Relaxed point defects in Al4N5H3 (P3)

Each is one defect in a periodic cell, named by the atoms that it adds and removes. Nearby atoms may have rearranged, and its site needn't be the most stable one. Unless it was free, the lattice is the bulk crystal's, which may come from another functional.

One N vacancy (Al48H36N59, charge +3), loosely relaxed in r2SCAN+rVV10:
143
Lattice="9.346 5.3959 0 0 10.7919 0 0 0 13.1735" pbc="T T T"
N 1.523 2.673 0.085
N 3.076 5.365 0.075
N 6.189 5.366 0.062
N 1.53 8.066 0.082
N 4.63 8.071 0.091
N 7.748 8.065 0.054
N 9.296 10.769 0.053
N 7.755 13.471 0.06
N 9.321 16.166 0.1
N 3.092 10.777 0.175
N 4.632 13.434 0.176
N 6.171 10.777 0.304
Al 1.456 0.858 0.636
Al 3.067 3.644 0.618
Al 1.569 6.227 0.598
Al 4.578 6.228 0.606
Al 7.8 6.236 0.602
Al 6.198 8.995 0.638
Al 9.3 8.974 0.635
Al 7.724 11.658 0.633
Al 6.207 14.369 0.649
Al 9.314 14.423 0.607
Al 3.074 8.953 0.68
Al 4.672 11.64 0.77
N 3.062 3.576 2.526
N 1.507 6.265 2.511
N 4.647 6.264 2.519
N 7.736 6.272 2.513
N 6.21 8.901 2.533
N 9.303 8.971 2.514
N 7.805 11.693 2.532
N 9.305 14.346 2.516
N 6.209 14.372 2.523
N 1.523 0.886 2.57
N 3.076 8.955 2.57
N 4.601 11.672 2.789
Al 6.295 10.705 2.983
Al 1.516 2.697 3.116
Al 4.627 2.797 3.106
Al 3.071 5.388 3.075
Al 6.201 5.387 3.118
Al 1.483 8.035 3.098
Al 4.667 8.034 3.12
Al 7.767 8.043 3.128
Al 2.988 10.72 3.131
Al 9.323 10.771 3.129
Al 7.766 13.463 3.136
Al 9.279 16.148 3.055
Al 4.703 11.68 4.863
N 1.522 2.704 5.009
N 4.637 2.71 5.025
N 3.076 5.379 5.007
N 6.199 5.358 5.018
N 4.669 8.047 5.004
N 1.494 8.053 4.979
N 7.775 8.062 5.024
N 6.245 10.732 4.962
N 9.302 10.766 5.027
N 7.736 13.456 5.036
N 9.295 16.15 4.972
N 3.098 10.767 5.224
Al 1.418 0.938 5.533
Al 3.079 8.826 5.527
Al 3.071 3.591 5.596
Al 1.505 6.267 5.581
Al 4.648 6.251 5.583
Al 7.75 6.265 5.578
Al 6.218 8.96 5.594
Al 9.309 8.985 5.615
Al 7.749 11.659 5.612
Al 6.203 14.368 5.616
Al 9.298 14.36 5.58
Al 3.031 10.714 7.325
N 1.504 0.895 7.442
N 3.071 8.901 7.407
N 3.062 3.611 7.515
N 6.206 3.601 7.529
N 1.5 6.314 7.482
N 4.647 6.274 7.49
N 7.787 6.274 7.475
N 6.226 8.952 7.499
N 9.337 8.976 7.52
N 7.734 11.658 7.531
N 9.3 14.37 7.479
Al 3.043 5.458 8.015
Al 4.642 8.08 8.046
Al 9.324 16.154 8.025
Al 1.523 2.668 8.114
Al 6.235 5.444 8.082
Al 1.51 8.101 8.074
Al 7.797 8.052 8.071
Al 9.342 10.77 8.098
Al 7.763 13.469 8.093
Al 6.36 10.642 8.236
Al 4.633 3.144 8.278
N 4.496 11.203 8.432
H 4.347 10.375 9.067
H 4.469 11.96 9.153
N 4.556 8.366 9.895
N 1.575 2.551 9.988
N 0.084 5.358 9.986
N 6.13 5.377 9.956
N 9.168 5.382 9.972
N 3.158 5.521 9.962
N 7.816 8.039 9.956
N 1.568 8.215 9.955
N 7.756 13.525 9.974
N 4.564 2.758 10.071
H 4.16 5.537 10.24
H 8.609 6.225 10.217
H 3.615 8.193 10.248
N 6.567 10.723 10.182
H 8.62 15.328 10.223
H 2.053 1.7 10.293
H 0.627 2.43 10.35
H 0.658 4.564 10.286
H 6.719 4.616 10.299
H 0.602 6.171 10.33
H 2.716 6.39 10.299
H 6.878 8.174 10.329
H 0.624 8.288 10.337
H 8.329 8.85 10.305
H 2.017 9.08 10.261
H 6.802 13.417 10.319
H 3.591 2.808 10.391
H 6.562 6.209 10.362
H 5.135 7.71 10.418
H 7.585 10.689 10.422
H 8.252 12.723 10.367
H 2.719 4.758 10.484
H 5.044 3.523 10.554
H 6.056 9.967 10.648
H 0.605 10.779 10.625
H 6.184 11.581 10.587
H 1.537 2.703 12.226
H 6.14 5.348 12.207
H 7.795 8.024 12.2
H 1.586 8.051 12.224
H 4.582 8.125 12.239
H 9.279 10.752 12.195
H 7.77 13.53 12.205
H 3.207 10.797 12.325
H 4.647 13.303 12.327

One N vacancy (Al48H36N59, charge -1), loosely relaxed in r2SCAN+rVV10:
143
Lattice="9.346 5.3959 0 0 10.7919 0 0 0 13.1735" pbc="T T T"
N 0.026 5.381 0.034
N 4.689 8.076 0.039
N 7.818 8.065 0.032
N 7.815 13.491 0.036
N 1.587 2.684 0.06
N 3.138 5.376 0.099
N 6.245 5.382 0.057
N 1.58 8.074 0.055
N 0.024 10.778 0.098
N 3.127 10.776 0.066
N 6.255 10.775 0.097
N 4.698 13.469 0.06
Al 0.022 3.582 0.615
Al 3.146 3.637 0.61
Al 1.632 6.249 0.602
Al 7.857 6.242 0.603
Al 4.64 6.252 0.607
Al 0.028 9.04 0.606
Al 3.136 8.979 0.631
Al 6.257 9.021 0.565
Al 1.527 11.65 0.613
Al 4.738 11.644 0.59
Al 7.769 11.66 0.564
Al 6.249 14.373 0.63
N 0.022 3.583 2.488
N 3.141 3.563 2.517
N 1.571 6.297 2.508
N 4.709 6.289 2.513
N 7.789 6.277 2.509
N 6.255 8.929 2.461
N 0.026 8.963 2.512
N 3.138 8.985 2.503
N 1.594 11.687 2.518
N 4.684 11.68 2.489
N 7.851 11.705 2.46
N 6.246 14.37 2.503
Al 6.282 10.761 2.958
Al 1.585 2.681 3.116
Al 0.026 5.392 3.096
Al 3.138 5.381 3.065
Al 6.246 5.377 3.124
Al 1.58 8.085 3.123
Al 4.699 8.079 3.105
Al 7.806 8.068 3.096
Al 0.021 10.777 3.067
Al 3.149 10.794 3.121
Al 4.688 13.453 3.125
Al 7.813 13.475 3.105
N 6.35 10.723 4.824
N 1.572 2.689 4.999
N 0.043 5.382 4.983
N 3.135 5.39 4.977
N 6.237 5.359 5.019
N 1.589 8.109 5.016
N 4.677 8.091 4.995
N 7.822 8.063 4.982
N 0.014 10.777 4.979
N 3.159 10.806 5.011
N 4.682 13.44 5.018
N 7.792 13.485 4.995
Al 6.26 8.975 5.537
Al 7.818 11.673 5.537
Al 0.02 3.585 5.6
Al 3.131 3.585 5.593
Al 1.582 6.303 5.58
Al 4.685 6.291 5.582
Al 7.797 6.274 5.584
Al 0.005 8.984 5.586
Al 3.145 9.033 5.639
Al 4.82 11.6 5.582
Al 1.577 11.681 5.59
Al 6.211 14.34 5.643
N 6.247 8.959 7.43
N 7.821 11.688 7.43
N 1.48 0.9 7.47
N 0.001 3.597 7.494
N 3.06 3.68 7.47
N 4.668 6.32 7.477
N 7.749 6.279 7.481
N 1.555 6.358 7.475
N 3.138 9.109 7.542
N 6.141 14.316 7.547
N 9.307 14.384 7.483
Al 6.151 10.832 7.721
Al 3.099 5.449 7.989
Al 9.305 5.387 7.992
Al 1.573 2.692 8.088
Al 0.003 5.402 8.059
Al 6.188 5.362 8.083
Al 4.68 8.134 8.065
Al 7.787 8.094 8.071
Al 1.565 8.16 8.083
Al 7.75 13.46 8.081
Al 4.472 2.638 8.244
Al 3.104 11.012 8.218
N 6.105 10.856 9.72
N 0 5.396 9.947
N 3.085 5.442 9.942
N 9.323 5.39 9.947
N 1.502 2.718 9.986
N 6.245 5.418 9.973
N 1.533 8.126 9.974
N 4.664 8.094 9.956
N 7.763 8.14 9.965
N 7.748 13.457 9.973
N 4.684 2.859 10.128
H 5.639 10.013 10.086
N 3.036 10.72 10.125
H 7.079 10.836 10.053
H 5.652 11.682 10.136
H 3.688 8.004 10.249
H 1.958 1.874 10.335
H 0.529 2.608 10.286
H 0.555 4.594 10.258
H 2.604 4.605 10.298
H 6.794 4.613 10.286
H 4.041 5.436 10.32
H 0.53 6.2 10.287
H 6.806 6.22 10.267
H 8.853 6.226 10.318
H 2.6 6.275 10.304
H 5.089 7.221 10.278
H 0.562 8.166 10.29
H 6.795 8.213 10.289
H 1.927 9.007 10.317
H 8.168 9.033 10.26
H 0.942 10.777 10.315
H 8.162 12.588 10.319
H 6.773 13.399 10.282
H 8.837 15.353 10.316
H 5.066 3.758 10.431
H 3.616 9.916 10.381
H 3.734 2.836 10.502
H 3.572 11.514 10.482
H 1.592 2.729 12.201
H 0.001 5.36 12.176
H 6.202 5.377 12.198
H 7.862 8.026 12.173
H 1.606 8.051 12.196
H 4.675 8.109 12.18
H 3.044 10.743 12.209
H 4.745 13.458 12.199
H 7.818 13.56 12.179

One N vacancy (Al48H36N59, charge +2, atomic moments summing to 0.4 μB), loosely relaxed in r2SCAN+rVV10:
143
Lattice="9.346 5.3959 0 0 10.7919 0 0 0 13.1735" pbc="T T T"
N 1.513 2.702 0.072
N 4.627 2.684 0.098
N 3.065 5.396 0.091
N 6.18 5.396 0.064
N 9.307 5.396 0.083
N 1.514 8.088 0.074
N 4.63 8.098 0.073
N 7.742 8.09 0.067
N 3.076 10.794 0.083
N 6.175 10.795 0.143
N 9.29 10.791 0.061
N 7.745 13.492 0.064
Al 1.455 0.876 0.608
Al 6.19 3.601 0.639
Al 3.067 3.663 0.609
Al 1.555 6.255 0.609
Al 4.57 6.264 0.604
Al 7.794 6.261 0.604
Al 3.069 8.984 0.65
Al 6.188 9.044 0.624
Al 9.296 8.996 0.645
Al 7.696 11.668 0.617
Al 9.302 14.449 0.607
Al 4.677 11.66 0.663
N 1.523 0.902 2.525
N 3.06 3.585 2.518
N 6.192 3.596 2.514
N 1.484 6.293 2.518
N 4.637 6.301 2.515
N 7.729 6.303 2.514
N 3.067 8.987 2.529
N 6.191 8.967 2.524
N 9.292 8.993 2.521
N 7.759 11.699 2.523
N 9.292 14.369 2.515
N 4.609 11.697 2.597
Al 6.213 10.771 3.048
Al 1.508 2.698 3.102
Al 4.619 2.733 3.083
Al 3.061 5.403 3.053
Al 6.186 5.406 3.099
Al 9.288 5.388 3.054
Al 1.488 8.075 3.095
Al 4.646 8.08 3.11
Al 7.738 8.084 3.125
Al 3.045 10.781 3.102
Al 9.292 10.796 3.13
Al 7.749 13.476 3.124
N 1.498 2.698 5
N 4.622 2.74 4.994
N 3.06 5.405 4.98
N 6.186 5.388 4.995
N 9.292 5.382 4.978
N 1.497 8.085 4.981
N 4.643 8.087 5.002
N 7.742 8.092 5.025
N 6.184 10.78 4.997
N 9.28 10.786 5.037
N 7.731 13.463 5.029
N 3.054 10.774 5.055
Al 4.636 11.72 5.298
Al 1.467 0.911 5.544
Al 3.041 3.616 5.548
Al 3.065 8.924 5.537
Al 6.199 3.606 5.576
Al 1.498 6.296 5.565
Al 4.629 6.285 5.558
Al 7.74 6.286 5.563
Al 6.188 8.992 5.61
Al 9.293 8.991 5.607
Al 7.718 11.669 5.637
Al 9.292 14.376 5.568
N 3.078 8.945 7.425
N 3.024 3.628 7.456
N 6.199 3.604 7.479
N 1.496 6.323 7.469
N 4.634 6.278 7.461
N 7.767 6.272 7.463
N 6.199 8.963 7.525
N 9.315 8.979 7.514
N 1.533 11.675 7.469
N 9.288 14.368 7.471
N 7.676 11.647 7.57
Al 3.108 10.754 7.682
Al 3.048 5.44 7.992
Al 9.314 16.156 8.007
Al 1.515 2.682 8.09
Al 4.605 2.948 8.071
Al 6.202 5.418 8.063
Al 7.777 8.049 8.065
Al 1.509 8.11 8.06
Al 4.628 8.063 8.062
Al 9.328 10.778 8.089
Al 7.738 13.477 8.086
Al 6.306 10.614 8.378
N 4.43 10.926 9.004
H 4.401 10.089 9.632
H 4.501 11.774 9.6
N 4.607 2.75 9.919
N 3.155 5.44 9.94
N 6.139 5.373 9.946
N 1.569 8.22 9.944
N 4.584 8.156 9.943
N 1.575 2.588 9.972
N 0.146 5.356 9.971
N 9.167 5.385 9.955
N 7.808 7.989 9.95
N 7.737 13.543 9.969
H 4.156 5.441 10.22
H 8.615 6.236 10.195
H 8.609 15.339 10.213
H 2.098 1.769 10.291
H 0.636 2.421 10.336
H 3.652 2.81 10.279
H 5.073 3.582 10.292
H 0.71 4.554 10.261
H 6.7 4.585 10.278
H 0.666 6.17 10.306
H 6.633 6.179 10.331
H 2.718 6.281 10.335
H 5.054 7.345 10.35
H 3.625 8.061 10.28
H 6.863 8.106 10.316
H 0.63 8.329 10.332
H 8.322 8.785 10.325
H 2.06 9.056 10.266
N 6.75 10.667 10.283
H 6.782 13.379 10.296
H 2.708 4.638 10.392
H 7.799 10.67 10.412
H 8.269 12.764 10.358
H 0.605 10.778 10.606
H 6.337 9.899 10.813
H 6.385 11.486 10.774
H 1.523 2.746 12.215
H 6.139 5.375 12.208
H 7.783 8.046 12.213
H 1.558 8.059 12.217
H 4.623 8.151 12.217
H 3.138 10.791 12.23
H 9.288 10.771 12.203
H 4.651 13.424 12.243
H 7.752 13.552 12.209
